Relaxed structures: P21/m ZrSe3(101) on P43212 SiO2(101)

2 cells of ZrSe3(101) on 1 of SiO2(101), with [010] along [010]; the film is strained by −0.1% and −1.3% in the plane and +0.8% along its normal. The learned potential PET-MAD placed the film on the substrate, for up to three pairs of terminations. DFT then relaxed up to 6 Å on each side of the interface, with the rest of the substrate held and the rest of the film rigid, and the same atoms of each slab alone.

The interface (96 O, 60 Se, 48 Si and 20 Zr atoms), relaxed in r2SCAN+rVV10:
224
Lattice="7.5179 0 0 0 11.4189 0 0 0 57.6" pbc="T T F"
O 4.803 4.947 6.787
O 7.365 4.932 7.32
O 0.718 2.554 7.66
Si 3.977 3.881 7.744
O 4.08 2.351 7.808
O 2.491 4.572 7.779
Si 5.936 5.518 7.765
O 2.806 8.743 7.769
Si 1.002 4.132 8.083
O 6.125 7.071 8.072
Si 0.654 1.101 8.228
O 6.759 0.431 8.283
O 1.96 0.378 8.624
O 5.065 4.58 9.106
Si 2.395 8.376 9.222
O 6.465 9.445 9.248
Si 6.85 7.88 9.322
O 0.909 7.635 9.408
O 4.428 11.129 9.369
Si 6.003 10.952 9.469
O 0.718 4.331 9.627
Si 2.891 11.152 9.847
O 3.453 7.432 10.082
O 2.283 9.732 10.215
O 6.135 7.187 10.598
O 6.557 0.234 10.828
Si 4.95 4.213 10.794
O 2.697 0.737 11.085
O 3.927 3.03 11.144
Si 4.599 7.084 11.133
Si 0.459 4.167 11.192
O 6.407 3.813 11.322
O 4.383 5.519 11.523
O 1.307 2.899 11.684
Si 2.738 2.153 11.841
O 0.865 5.542 11.888
Si 6.617 11.34 12.431
O 4.639 7.941 12.469
O 0.436 10.481 12.681
O 5.306 10.478 12.792
O 0.942 7.956 13.059
O 2.869 9.746 13.242
O 6.638 1.254 13.324
Si 0.9 6.368 13.274
Si 4.401 9.269 13.342
O 2.817 1.837 13.417
Si 1.319 9.447 13.53
O 2.212 5.895 14.08
O 7.082 6.005 14.092
O 6.494 3.496 14.6
O 4.649 5.352 14.746
Si 6.876 1.942 14.756
O 4.783 8.908 14.86
Si 2.44 2.106 14.958
Si 6.199 5.026 15.004
O 1.024 9.643 15.101
O 0.89 1.78 15.216
Si 3.117 5.19 15.205
O 2.735 3.636 15.361
O 3.323 1.127 15.869
O 5.971 1.237 15.882
Si 5.078 9.104 16.431
O 6.575 5.295 16.544
O 2.878 5.878 16.638
Si 0.642 9.282 16.62
Si 4.659 0.764 16.687
O 6.628 8.805 16.72
O 4.701 10.595 16.903
O 1.547 8.072 17.169
O 4.195 8.07 17.28
Si 2.858 7.211 17.531
O 0.88 10.61 17.493
O 4.639 1.471 18.128
Si 6.617 4.87 18.089
O 0.436 4.011 18.34
O 5.306 4.009 18.451
O 0.942 1.486 18.717
O 2.869 3.277 18.9
Si 0.9 11.318 18.933
Si 4.401 2.8 19
O 6.638 6.204 18.982
O 2.817 6.786 19.076
Si 1.319 2.977 19.189
O 2.212 10.845 19.738
O 7.082 10.955 19.751
O 6.494 8.445 20.259
Si 6.876 6.892 20.415
O 4.649 10.302 20.404
O 4.783 2.438 20.519
Si 2.44 7.055 20.616
Si 6.199 9.976 20.663
O 1.024 3.174 20.76
O 0.89 6.729 20.875
Si 3.117 10.139 20.864
O 2.735 8.586 21.02
O 3.323 6.076 21.528
O 5.971 6.186 21.54
Si 5.078 2.635 22.09
O 6.575 10.245 22.203
Si 0.642 2.812 22.279
Si 4.659 5.713 22.346
O 2.878 10.827 22.296
O 6.628 2.335 22.379
O 4.701 4.125 22.562
O 1.547 1.603 22.828
O 4.195 1.601 22.939
Si 2.858 0.742 23.19
O 0.88 4.141 23.151
O 0.543 8.575 23.682
Si 6.804 9.605 23.659
O 4.661 6.359 23.828
O 5.424 8.863 24.022
O 2.758 0.295 24.714
Si 1.059 4.654 24.675
O 1.273 6.248 24.657
Si 4.534 7.713 24.685
O 3.006 8.211 24.671
O 7.08 10.752 24.726
Si 1.444 7.839 24.81
O 2.372 3.896 25.229
O 6.837 1.796 25.349
O 4.893 3.512 25.687
O 7.335 4.341 25.656
Si 7.077 0.335 25.973
Si 6.391 3.124 26.193
O 5.08 7.462 26.199
Si 2.536 0.45 26.286
Si 3.432 3.404 26.32
O 0.958 8.379 26.262
O 0.998 0.261 26.707
O 3.092 1.888 26.799
O 3.392 10.653 26.933
O 5.923 11.309 27.025
O 3.383 4.385 27.612
O 6.476 2.71 27.724
Si 5.463 7.627 27.753
Si 1.015 7.901 27.81
Si 4.716 10.651 27.835
O 1.978 6.58 27.863
O 7.009 7.367 28.127
O 5.125 9.14 28.289
Si 3.178 5.708 28.469
O 4.545 6.571 28.587
O 1.56 9.005 28.827
Se 5.918 3.42 29.582
Se 1.847 2.884 29.744
Se 3.894 0.115 29.805
Se 7.441 0.116 29.895
Se 2.449 5.029 30.594
Zr 1.756 9.772 30.723
Se 3.869 7.881 31.027
Se 7.419 7.839 31.146
Zr 5.668 9.955 31.173
Zr 3.889 2.627 31.494
Zr 7.426 2.357 31.634
Se 5.81 4.453 31.842
Se 5.582 0.838 32.729
Se 2.013 0.948 32.653
Se 3.571 9.351 32.819
Se 0.067 9.346 32.937
Se 1.939 6.289 34.116
Se 5.696 6.306 34.097
Se 0.103 3.289 34.315
Se 3.788 3.318 34.289
Se 0.063 11.108 35.422
Se 3.822 11.108 35.422
Zr 1.942 1.682 35.477
Zr 5.701 1.682 35.477
Zr 0.066 5.635 35.998
Zr 3.825 5.635 35.998
Se 1.954 7.626 36.059
Se 5.712 7.626 36.059
Se 1.945 4.016 37.148
Se 5.704 4.016 37.148
Se 0.066 0.989 37.378
Se 3.825 0.989 37.378
Se 1.936 9.404 38.566
Se 5.695 9.404 38.566
Se 0.067 6.375 38.795
Se 3.826 6.375 38.795
Se 0.063 2.764 39.888
Se 3.822 2.764 39.888
Zr 1.942 4.757 39.944
Zr 5.701 4.757 39.944
Zr 0.066 8.71 40.465
Zr 3.825 8.71 40.465
Se 1.954 10.701 40.525
Se 5.712 10.701 40.525
Se 1.945 7.091 41.615
Se 5.704 7.091 41.615
Se 0.066 4.064 41.844
Se 3.825 4.064 41.844
Se 1.936 1.06 43.033
Se 5.695 1.06 43.033
Se 0.067 9.45 43.262
Se 3.826 9.45 43.262
Se 0.063 5.839 44.355
Se 3.822 5.839 44.355
Zr 1.942 7.833 44.41
Zr 5.701 7.833 44.41
Zr 0.066 0.366 44.931
Zr 3.825 0.366 44.931
Se 1.954 2.357 44.992
Se 5.712 2.357 44.992
Se 1.946 10.16 46.084
Se 5.705 10.16 46.084
Se 0.066 7.168 46.29
Se 3.825 7.168 46.29
Se 1.943 4.221 47.565
Se 5.702 4.221 47.565
Se 0.068 1.088 47.692
Se 3.827 1.088 47.692
Se 0.063 8.913 48.925
Se 3.822 8.913 48.925
Zr 1.942 10.933 48.916
Zr 5.701 10.933 48.916
Zr 0.063 3.278 49.331
Zr 3.822 3.278 49.331
Se 1.941 5.311 49.653
Se 5.699 5.311 49.653
Se 1.945 1.861 50.6
Se 5.704 1.861 50.6
Se 0.068 10.311 50.812
Se 3.827 10.311 50.812

The strained slab of P21/m ZrSe3(101) alone (60 Se and 20 Zr atoms), relaxed in r2SCAN+rVV10:
80
Lattice="7.5179 0 0 0 11.4189 0 0 0 34.56" pbc="T T F"
Se 1.946 3.142 6.683
Se 5.705 3.142 6.683
Se 0.066 0.221 6.88
Se 3.825 0.221 6.88
Se 0.066 8.178 7.81
Se 3.825 8.177 7.812
Zr 1.946 10.212 8.146
Zr 5.704 10.212 8.146
Zr 0.067 2.538 8.582
Zr 3.826 2.537 8.582
Se 1.946 4.552 8.562
Se 5.705 4.552 8.562
Se 1.946 0.96 9.808
Se 5.705 0.96 9.808
Se 0.067 9.246 9.906
Se 3.825 9.247 9.907
Se 1.947 6.307 11.191
Se 5.706 6.306 11.191
Se 0.067 3.317 11.395
Se 3.826 3.317 11.395
Se 0.066 11.115 12.497
Se 3.825 11.115 12.497
Zr 1.945 1.689 12.552
Zr 5.704 1.689 12.552
Zr 0.07 5.642 13.073
Zr 3.828 5.642 13.073
Se 1.957 7.632 13.134
Se 5.715 7.632 13.134
Se 1.948 4.023 14.224
Se 5.707 4.023 14.224
Se 0.069 0.996 14.453
Se 3.828 0.996 14.453
Se 1.939 9.411 15.642
Se 5.698 9.411 15.642
Se 0.07 6.382 15.87
Se 3.829 6.382 15.87
Se 0.066 2.771 16.964
Se 3.825 2.771 16.964
Zr 1.945 4.764 17.019
Zr 5.704 4.764 17.019
Zr 0.07 8.717 17.54
Zr 3.828 8.717 17.54
Se 1.957 10.708 17.601
Se 5.715 10.708 17.601
Se 1.948 7.098 18.69
Se 5.707 7.098 18.69
Se 0.069 4.071 18.92
Se 3.828 4.071 18.92
Se 1.939 1.067 20.108
Se 5.698 1.067 20.108
Se 0.07 9.457 20.337
Se 3.829 9.457 20.337
Se 0.066 5.846 21.43
Se 3.825 5.846 21.43
Zr 1.945 7.839 21.486
Zr 5.704 7.839 21.486
Zr 0.07 0.373 22.007
Zr 3.828 0.373 22.007
Se 1.957 2.364 22.067
Se 5.715 2.364 22.067
Se 1.95 10.167 23.16
Se 5.708 10.167 23.16
Se 0.069 7.175 23.365
Se 3.828 7.175 23.365
Se 1.946 4.228 24.641
Se 5.705 4.228 24.641
Se 0.071 1.095 24.767
Se 3.83 1.095 24.767
Se 0.066 8.92 26
Se 3.825 8.92 26
Zr 1.945 10.94 25.991
Zr 5.704 10.94 25.991
Zr 0.066 3.285 26.406
Zr 3.825 3.285 26.406
Se 1.944 5.318 26.729
Se 5.702 5.318 26.729
Se 1.948 1.868 27.676
Se 5.707 1.868 27.676
Se 0.071 10.317 27.888
Se 3.83 10.317 27.888

The interface (96 O, 60 Se, 48 Si and 20 Zr atoms), relaxed in r2SCAN+rVV10:
224
Lattice="7.5179 0 0 0 11.4189 0 0 0 61.44" pbc="T T F"
O 4.803 4.947 6.97
O 7.365 4.932 7.503
O 0.718 2.554 7.843
Si 3.977 3.881 7.927
Si 5.936 5.518 7.948
O 4.08 2.351 7.991
O 2.491 4.572 7.962
O 2.806 8.743 7.952
Si 1.002 4.132 8.266
O 6.125 7.071 8.255
Si 0.654 1.101 8.411
O 6.759 0.431 8.466
O 1.96 0.378 8.807
O 5.065 4.58 9.289
Si 2.395 8.376 9.406
O 6.465 9.445 9.431
Si 6.85 7.88 9.505
O 0.909 7.635 9.591
O 4.428 11.129 9.552
Si 6.003 10.952 9.652
O 0.718 4.331 9.81
Si 2.891 11.152 10.03
O 3.453 7.432 10.266
O 2.283 9.732 10.398
O 6.135 7.187 10.781
O 6.557 0.234 11.011
Si 4.95 4.213 10.977
O 2.697 0.737 11.268
O 3.927 3.03 11.327
Si 4.599 7.084 11.316
Si 0.459 4.167 11.376
O 6.407 3.813 11.505
O 4.383 5.519 11.706
O 1.307 2.899 11.867
Si 2.738 2.153 12.024
O 0.865 5.542 12.071
Si 6.617 11.34 12.614
O 4.639 7.941 12.652
O 0.436 10.481 12.865
O 5.306 10.478 12.975
O 0.942 7.956 13.242
O 2.869 9.746 13.425
O 6.638 1.254 13.507
Si 0.9 6.368 13.458
Si 4.401 9.269 13.525
O 2.817 1.837 13.6
Si 1.319 9.447 13.713
O 2.212 5.895 14.263
O 7.082 6.005 14.275
O 6.494 3.496 14.783
Si 6.876 1.942 14.94
O 4.649 5.352 14.929
O 4.783 8.908 15.044
Si 2.44 2.106 15.141
Si 6.199 5.026 15.187
O 1.024 9.643 15.284
O 0.89 1.78 15.399
Si 3.117 5.19 15.388
O 2.735 3.636 15.544
O 3.323 1.127 16.053
O 5.971 1.237 16.065
Si 5.078 9.104 16.614
O 6.575 5.295 16.727
O 2.878 5.878 16.821
Si 0.642 9.282 16.803
Si 4.659 0.764 16.87
O 6.628 8.805 16.903
O 4.701 10.595 17.086
O 1.547 8.072 17.352
O 4.195 8.07 17.463
Si 2.858 7.211 17.714
O 0.88 10.61 17.676
O 4.639 1.471 18.311
Si 6.617 4.87 18.272
O 0.436 4.011 18.523
O 5.306 4.009 18.634
O 0.942 1.486 18.9
O 2.869 3.277 19.083
Si 0.9 11.318 19.116
Si 4.401 2.8 19.184
O 6.638 6.204 19.166
O 2.817 6.786 19.259
Si 1.319 2.977 19.372
O 2.212 10.845 19.922
O 7.082 10.955 19.934
O 6.494 8.445 20.442
Si 6.876 6.892 20.598
O 4.649 10.302 20.587
O 4.783 2.438 20.702
Si 2.44 7.055 20.799
Si 6.199 9.976 20.846
O 1.024 3.174 20.943
Si 3.117 10.139 21.047
O 0.89 6.729 21.058
O 2.735 8.586 21.203
O 3.323 6.076 21.711
O 5.971 6.186 21.724
Si 5.078 2.635 22.273
O 6.575 10.245 22.386
Si 0.642 2.812 22.462
Si 4.659 5.713 22.529
O 2.878 10.827 22.48
O 6.628 2.335 22.562
O 4.701 4.125 22.745
O 1.547 1.603 23.011
O 4.195 1.601 23.122
O 0.88 4.141 23.335
Si 2.858 0.742 23.373
Si 6.665 9.801 23.938
O 4.612 6.435 23.962
O 0.534 8.985 24.054
O 5.385 8.91 24.385
O 0.995 6.467 24.561
Si 1.053 4.88 24.754
O 2.891 0.182 24.868
Si 4.432 7.715 24.924
O 6.67 11.139 24.859
O 2.901 8.23 24.954
Si 1.3 7.981 25.068
O 2.484 4.467 25.394
O 7.37 4.396 25.706
O 4.875 3.756 26.158
Si 6.988 0.33 26.319
O 6.694 1.919 26.346
Si 2.541 0.537 26.385
O 4.858 7.229 26.406
Si 3.312 3.652 26.5
O 0.7 8.29 26.52
O 2.791 2.128 26.561
Si 6.404 3.489 26.593
O 1.022 0.125 26.673
O 6.104 10.994 27.448
O 3.485 11.112 27.369
O 3.082 4.269 27.986
O 1.606 6.409 27.98
Si 5.153 7.456 27.982
O 6.659 3.947 28.149
Si 0.695 7.825 28.114
Si 4.74 10.534 28.169
O 6.681 7.186 28.337
O 4.688 8.961 28.369
Si 2.795 5.68 28.73
O 4.197 6.46 28.86
Se 1.567 1.841 29.144
O 1.192 8.821 29.174
Se 5.099 1.986 29.264
Zr 7.236 3.611 29.984
Se 4.718 11.359 30.35
Se 1.953 5.082 30.844
Zr 3.254 2.686 31.068
Se 0.734 1.517 31.353
Se 5.405 4.194 31.905
Se 1.558 10.141 33.413
Se 5.332 10.109 33.43
Se 3.436 1.726 33.615
Se 7.191 1.652 33.861
Se 3.389 5.264 34.701
Se 7.238 5.252 34.694
Zr 5.335 3.322 34.794
Zr 1.548 3.211 34.947
Se 1.585 8.757 35.316
Zr 3.444 10.759 35.331
Se 5.311 8.753 35.35
Zr 7.206 10.741 35.359
Se 1.566 0.981 36.488
Se 5.325 0.981 36.488
Se 3.446 4.008 36.717
Se 7.205 4.008 36.717
Se 1.557 7.012 37.906
Se 5.316 7.012 37.906
Se 3.447 10.041 38.135
Se 7.206 10.041 38.135
Se 3.443 2.233 39.228
Se 7.202 2.233 39.228
Zr 1.563 0.239 39.283
Zr 5.322 0.239 39.283
Zr 3.446 7.706 39.804
Zr 7.205 7.706 39.804
Se 1.575 5.715 39.865
Se 5.333 5.715 39.865
Se 1.566 9.324 40.955
Se 5.325 9.324 40.955
Se 3.446 0.933 41.184
Se 7.205 0.933 41.184
Se 1.557 3.937 42.373
Se 5.316 3.937 42.373
Se 3.447 6.966 42.601
Se 7.206 6.966 42.601
Zr 1.563 8.583 43.75
Zr 5.322 8.583 43.75
Se 3.443 10.576 43.695
Se 7.202 10.576 43.695
Se 1.575 2.64 44.332
Se 5.333 2.64 44.332
Zr 3.446 4.63 44.271
Zr 7.205 4.63 44.271
Se 1.566 6.249 45.421
Se 5.325 6.249 45.421
Se 3.446 9.276 45.651
Se 7.205 9.276 45.651
Se 1.557 0.862 46.839
Se 5.316 0.862 46.839
Se 3.447 3.89 47.068
Se 7.206 3.89 47.068
Zr 1.561 5.518 48.203
Zr 5.32 5.518 48.203
Se 3.445 7.534 48.227
Se 7.204 7.534 48.227
Zr 3.443 1.493 48.733
Zr 7.202 1.493 48.733
Se 1.568 10.915 48.751
Se 5.327 10.915 48.751
Se 1.565 3.164 49.823
Se 5.324 3.164 49.823
Se 3.444 6.149 50.116
Se 7.203 6.149 50.116
Se 3.446 0.641 51.47
Se 7.205 0.641 51.47
Zr 1.564 2.292 52.416
Zr 5.323 2.292 52.416
Se 3.443 4.274 52.811
Se 7.202 4.274 52.811
Se 3.447 2.573 54.441
Se 7.205 2.573 54.441

The strained slab of P21/m ZrSe3(101) alone (60 Se and 20 Zr atoms), relaxed in r2SCAN+rVV10:
80
Lattice="7.5179 0 0 0 11.4189 0 0 0 38.4" pbc="T T F"
Se 1.592 2.284 6.537
Se 5.351 2.284 6.537
Se 1.591 0.583 8.16
Se 5.35 0.583 8.16
Zr 3.471 2.565 8.572
Zr 7.23 2.565 8.572
Se 1.591 4.223 9.512
Se 5.35 4.223 9.512
Se 1.59 10.139 10.864
Se 5.349 10.139 10.864
Se 3.47 1.672 11.148
Se 7.229 1.672 11.148
Zr 1.591 3.349 12.24
Zr 5.349 3.349 12.24
Se 3.469 5.342 12.212
Se 7.228 5.342 12.212
Se 1.593 8.745 12.755
Se 5.352 8.745 12.755
Zr 3.471 10.757 12.779
Zr 7.23 10.757 12.779
Se 1.591 0.971 13.909
Se 5.35 0.971 13.909
Se 3.471 3.998 14.138
Se 7.23 3.998 14.138
Se 1.583 7.002 15.327
Se 5.341 7.002 15.327
Se 3.472 10.031 15.555
Se 7.231 10.031 15.555
Se 3.468 2.223 16.649
Se 7.227 2.223 16.649
Zr 1.588 0.23 16.704
Zr 5.347 0.23 16.704
Zr 3.472 7.696 17.225
Zr 7.231 7.696 17.225
Se 1.6 5.705 17.286
Se 5.359 5.705 17.286
Se 1.591 9.315 18.375
Se 5.35 9.315 18.375
Se 3.471 0.923 18.605
Se 7.23 0.923 18.605
Se 1.583 3.927 19.793
Se 5.341 3.927 19.793
Se 3.472 6.956 20.022
Se 7.231 6.956 20.022
Se 3.468 10.567 21.115
Se 7.227 10.567 21.115
Zr 1.588 8.573 21.171
Zr 5.347 8.573 21.171
Zr 3.472 4.621 21.692
Zr 7.231 4.621 21.692
Se 1.6 2.63 21.752
Se 5.359 2.63 21.752
Se 1.591 6.239 22.842
Se 5.35 6.239 22.842
Se 3.471 9.267 23.071
Se 7.23 9.267 23.071
Se 1.583 0.852 24.26
Se 5.341 0.852 24.26
Se 3.472 3.881 24.489
Se 7.231 3.881 24.489
Zr 1.586 5.508 25.624
Zr 5.345 5.508 25.624
Se 3.47 7.524 25.648
Se 7.229 7.524 25.648
Zr 3.468 1.483 26.154
Zr 7.227 1.483 26.154
Se 1.593 10.905 26.172
Se 5.352 10.905 26.172
Se 1.59 3.154 27.244
Se 5.349 3.154 27.244
Se 3.469 6.14 27.537
Se 7.228 6.14 27.537
Se 3.471 0.631 28.891
Se 7.23 0.631 28.891
Zr 1.589 2.282 29.836
Zr 5.348 2.282 29.836
Se 3.469 4.264 30.232
Se 7.228 4.264 30.232
Se 3.472 2.563 31.861
Se 7.231 2.563 31.861
